Relaxed structures: I4/m Ta4N5(001) on P4132 Mo3Al2C(100)

1 cell of Ta4N5(001) on 1 of Mo3Al2C(100), with [010] along [010]; the film is strained by +0.0% and +0.0% in the plane and +0.2% along its normal. The learned potential PET-MAD placed the film on the substrate, for up to three pairs of terminations. DFT then relaxed up to 6 Å on each side of the interface, with the rest of the substrate held and the rest of the film rigid, and the same atoms of each slab alone.

The interface (14 Al, 7 C, 21 Mo, 30 N and 24 Ta atoms), relaxed in r2SCAN+rVV10:
96
Lattice="6.8465 0 0 0 6.8465 0 0 0 38.4" pbc="T T F"
Al 2.289 1.862 7.305
Mo 6.739 0.859 7.647
Al 4.651 5.839 7.995
Mo 0.247 4.286 8.141
C 5.948 2.663 8.408
Al 2.976 3.885 8.795
Mo 1.985 6.47 8.789
Mo 4.394 1.456 9.116
Mo 0.742 2.014 9.786
Al 6.348 6.327 9.885
C 2.567 0.933 10.23
Mo 5.465 3.733 10.265
Al 1.282 4.637 10.657
Mo 3.78 6.05 10.822
Mo 3.1 2.554 11.437
Al 5.604 1.244 11.589
C 4.258 4.28 11.947
Mo 1.384 0.321 11.969
Al 0.454 2.965 12.383
Mo 5.954 5.47 12.527
Mo 2.567 4.803 13.146
Al 3.881 0.457 13.271
Mo 4.824 3.075 13.633
C 0.842 5.997 13.667
Mo 6.52 0.882 14.198
Al 2.228 2.278 14.156
Mo 0.301 4.248 14.817
Al 4.581 5.559 15.054
Mo 2.03 6.599 15.299
C 5.975 2.579 15.371
Mo 4.301 1.379 15.889
Al 2.654 4.11 16.202
Mo 0.823 2.045 16.586
Al 6.447 6.214 16.717
C 2.579 0.84 17.015
Mo 5.28 3.697 17.016
Mo 3.945 6.245 17.861
Mo 3.073 2.397 18.288
C 3.658 4.308 18.308
Al 5.793 1.36 18.405
Al 0.566 4.218 18.36
Mo 1.454 6.84 18.483
Ta 5.047 3.67 20.046
Ta 2.473 4.828 20.151
N 5.857 1.577 20.346
Ta 1.139 2.081 20.306
Ta 3.868 0.761 20.419
N 3.144 2.777 20.436
N 0.375 4.087 20.36
N 4.525 5.642 20.384
N 1.761 0.018 20.486
N 1.051 2.202 22.439
N 5.246 3.484 22.395
N 2.499 4.959 22.407
Ta 1.615 0.111 22.541
N 3.765 0.718 22.495
Ta 5.846 1.423 22.512
Ta 0.438 4.288 22.499
Ta 4.624 5.528 22.548
N 6.542 6.258 22.513
Ta 3.87 0.899 24.565
Ta 1.196 2.114 24.573
N 3.146 2.832 24.609
Ta 5.095 3.565 24.561
N 0.343 4.157 24.65
Ta 2.415 4.758 24.563
N 1.833 0.033 24.665
N 5.934 1.513 24.659
N 4.464 5.62 24.659
N 3.778 0.699 26.75
N 1.018 2.199 26.747
N 5.268 3.461 26.748
N 6.568 6.258 26.738
Ta 1.658 0.14 26.759
Ta 5.835 1.351 26.762
Ta 0.45 4.317 26.762
N 2.508 4.959 26.75
Ta 4.633 5.521 26.754
N 3.145 2.836 28.832
N 1.765 0.043 28.889
Ta 3.821 0.902 28.9
N 5.931 1.454 28.889
Ta 1.21 2.152 28.898
Ta 5.079 3.513 28.899
N 0.356 4.208 28.889
Ta 2.464 4.768 28.904
N 4.518 5.62 28.886
Ta 1.757 0.193 30.867
Ta 5.786 1.447 30.867
Ta 0.506 4.22 30.865
Ta 4.535 5.475 30.864
N 3.823 0.68 31.1
N 0.99 2.16 31.103
N 5.3 3.508 31.099
N 2.477 4.99 31.103
N 6.567 6.257 31.204

The strained slab of I4/m Ta4N5(001) alone (30 N and 24 Ta atoms), relaxed in r2SCAN+rVV10:
54
Lattice="6.8465 0 0 0 6.8465 0 0 0 25.6" pbc="T T F"
N 3.089 2.814 7.205
N 1.82 0.027 7.424
N 5.876 1.548 7.422
N 0.301 4.082 7.422
N 4.358 5.602 7.424
Ta 3.85 0.816 7.592
Ta 1.092 2.055 7.592
Ta 5.085 3.575 7.592
Ta 2.327 4.813 7.593
Ta 1.589 0.087 9.583
N 3.723 0.739 9.582
Ta 5.817 1.314 9.581
N 1.013 2.181 9.581
N 5.164 3.449 9.581
Ta 0.361 4.314 9.58
N 2.455 4.891 9.582
Ta 4.588 5.543 9.583
N 6.512 6.238 9.609
Ta 3.807 0.865 11.683
Ta 1.137 2.095 11.684
N 3.089 2.815 11.708
Ta 5.041 3.535 11.684
Ta 2.371 4.767 11.685
N 1.782 0.036 11.754
N 5.866 1.509 11.753
N 0.313 4.12 11.754
N 4.396 5.595 11.753
N 6.514 6.241 13.846
Ta 1.603 0.123 13.867
N 3.723 0.682 13.858
Ta 5.781 1.334 13.87
N 0.963 2.182 13.856
N 5.213 3.444 13.856
Ta 0.395 4.301 13.87
N 2.454 4.942 13.858
Ta 4.578 5.504 13.862
N 3.09 2.819 15.941
N 1.71 0.026 15.997
Ta 3.766 0.885 16.009
N 5.876 1.437 15.997
Ta 1.155 2.135 16.007
Ta 5.024 3.496 16.008
N 0.301 4.191 15.997
Ta 2.409 4.752 16.012
N 4.463 5.603 15.994
Ta 1.703 0.176 17.975
Ta 5.731 1.43 17.975
Ta 0.451 4.204 17.974
Ta 4.48 5.458 17.972
N 3.768 0.663 18.208
N 0.935 2.143 18.212
N 5.245 3.491 18.207
N 2.422 4.973 18.211
N 6.512 6.24 18.312

The interface (14 Al, 7 C, 21 Mo, 30 N and 24 Ta atoms), relaxed in r2SCAN+rVV10:
96
Lattice="6.8465 0 0 0 6.8465 0 0 0 38.4" pbc="T T F"
Al 5.692 1.255 7.386
Mo 3.247 2.55 7.422
C 4.316 4.152 7.722
Al 0.597 3.223 7.98
Mo 1.369 0.498 8.108
Mo 5.711 5.453 8.338
Mo 2.709 4.857 8.927
Al 3.886 0.49 9.037
C 0.84 5.828 9.266
Mo 4.859 3.079 9.572
Al 2.159 2.248 9.889
Mo 6.521 0.754 10.05
Mo 0.316 4.384 10.634
Al 4.653 5.634 10.775
C 6.094 2.552 11.144
Mo 2.025 6.55 11.164
Al 2.97 3.92 11.569
Mo 4.305 1.396 11.738
Mo 0.875 2.063 12.351
Al 6.389 6.389 12.469
C 2.567 0.856 12.867
Mo 5.467 3.755 12.867
Al 1.244 4.683 13.256
Mo 3.812 6.048 13.429
Mo 3.123 2.556 14.05
Al 5.611 1.228 14.24
Mo 1.422 0.303 14.617
C 4.257 4.374 14.583
Al 0.54 2.924 14.952
Mo 6.114 5.414 15.143
Mo 2.434 4.799 15.676
Al 3.971 0.254 16.02
Mo 4.86 3.188 16.177
C 0.763 5.981 16.442
Al 2.316 2.208 16.713
Mo 6.684 1.077 16.79
Mo 0.44 4 17.442
C 5.945 2.57 17.994
Mo 1.885 6.709 18.055
Al 3.148 4.255 18.179
Mo 4.294 1.408 18.329
Al 5.759 5.931 18.325
Ta 5.273 3.429 19.913
Ta 0.991 4.894 20.05
N 1.761 0.094 20.202
Ta 2.259 2.248 20.178
N 3.096 4.15 20.239
N 4.364 1.44 20.338
N 5.833 5.544 20.299
Ta 3.786 6.081 20.289
N 0.326 2.845 20.41
Ta 1.558 0.063 22.335
N 2.419 2.096 22.302
N 5.18 3.556 22.301
N 6.47 0.766 22.401
Ta 4.537 1.519 22.354
N 0.951 4.849 22.352
Ta 5.763 5.638 22.424
N 3.682 6.301 22.363
Ta 0.354 2.718 22.469
N 1.744 0.138 24.515
N 4.373 1.424 24.528
Ta 2.329 2.257 24.456
Ta 5.012 3.487 24.479
N 3.064 4.2 24.5
Ta 1.125 4.921 24.478
Ta 3.781 6.151 24.459
N 0.255 2.888 24.586
N 5.862 5.53 24.561
N 6.486 0.784 26.63
Ta 4.55 1.52 26.646
N 2.425 2.083 26.642
N 5.185 3.581 26.64
N 0.935 4.843 26.64
N 3.695 6.342 26.642
Ta 1.575 0.055 26.651
Ta 0.367 2.724 26.654
Ta 5.752 5.69 26.654
N 3.062 4.206 28.725
N 1.682 0.152 28.782
N 4.435 1.422 28.778
Ta 2.381 2.273 28.796
N 0.273 2.834 28.782
Ta 4.996 3.529 28.792
Ta 1.127 4.889 28.791
N 5.848 5.587 28.781
Ta 3.738 6.139 28.793
Ta 1.675 0.003 30.759
Ta 4.452 1.566 30.756
Ta 0.423 2.821 30.758
Ta 5.703 5.595 30.76
N 2.394 2.052 30.996
N 5.217 3.534 30.991
N 0.907 4.881 30.996
N 3.74 6.362 30.992
N 6.484 0.785 31.096

The interface (14 Al, 7 C, 21 Mo, 30 N and 24 Ta atoms), relaxed in r2SCAN+rVV10:
96
Lattice="6.8465 0 0 0 6.8465 0 0 0 38.4" pbc="T T F"
C 4.33 4.23 7.435
Mo 1.5 0.388 7.645
Al 0.253 2.833 7.623
Mo 5.888 5.295 7.897
Mo 2.732 4.867 8.396
Al 4.029 0.559 8.459
C 0.856 5.922 8.926
Mo 4.791 3.133 9.195
Al 2.182 2.234 9.336
Mo 6.521 0.841 9.503
Mo 0.34 4.337 10.147
Al 4.65 5.667 10.289
C 6.063 2.545 10.725
Mo 2.036 6.544 10.676
Al 2.956 3.916 11.079
Mo 4.283 1.361 11.267
Mo 0.88 2.046 11.871
Al 6.393 6.389 11.999
C 2.566 0.843 12.399
Mo 5.467 3.761 12.379
Al 1.254 4.678 12.785
Mo 3.755 5.991 12.91
Mo 3.078 2.588 13.574
Al 5.615 1.25 13.696
Mo 1.382 0.296 14.074
C 4.273 4.337 14.123
Al 0.485 2.954 14.505
Mo 6.074 5.448 14.653
Mo 2.49 4.809 15.348
Al 3.92 0.406 15.413
Mo 4.845 3.041 15.663
C 0.974 6.104 15.964
Al 2.233 2.122 16.219
Mo 6.533 0.89 16.291
Mo 0.315 4.244 17.021
Al 4.645 5.494 17.118
C 5.704 2.812 17.588
Mo 2.075 6.475 17.906
Mo 4.437 1.249 18.105
Al 2.995 3.754 18.058
Mo 0.643 2.069 18.385
Al 6.446 6.334 18.775
Ta 5.32 3.122 19.99
Ta 3.965 5.797 19.986
Ta 1.282 4.483 20.089
N 4.595 1.072 20.236
Ta 2.599 1.786 20.186
N 3.272 3.809 20.209
N 1.976 6.538 20.18
N 6.063 5.201 20.262
N 0.487 2.463 20.359
N 5.374 3.202 22.227
N 3.921 5.951 22.244
Ta 4.776 1.13 22.348
N 2.637 1.698 22.303
N 1.163 4.455 22.276
N 6.703 0.379 22.355
Ta 0.555 2.352 22.414
Ta 5.956 5.268 22.399
Ta 1.8 6.513 22.361
Ta 2.543 1.877 24.429
Ta 5.22 3.099 24.406
Ta 1.334 4.547 24.418
Ta 3.993 5.752 24.406
N 4.581 1.023 24.484
N 0.474 2.498 24.521
N 3.273 3.815 24.451
N 6.069 5.146 24.517
N 1.955 6.611 24.485
N 6.696 0.392 26.58
Ta 4.76 1.129 26.597
N 2.636 1.691 26.593
Ta 0.577 2.333 26.604
N 5.396 3.189 26.59
N 1.146 4.452 26.59
Ta 5.963 5.299 26.605
N 3.906 5.951 26.592
Ta 1.786 6.51 26.602
N 4.646 1.03 28.729
Ta 2.592 1.882 28.746
N 0.484 2.442 28.732
Ta 5.207 3.137 28.742
N 3.273 3.815 28.675
Ta 1.337 4.498 28.741
N 6.058 5.196 28.731
Ta 3.949 5.748 28.743
N 1.893 6.607 28.732
Ta 4.663 1.175 30.706
Ta 0.633 2.43 30.708
Ta 5.914 5.203 30.71
Ta 1.885 6.458 30.709
N 2.605 1.66 30.946
N 5.428 3.142 30.941
N 1.117 4.49 30.946
N 3.951 5.971 30.942
N 6.695 0.393 31.046
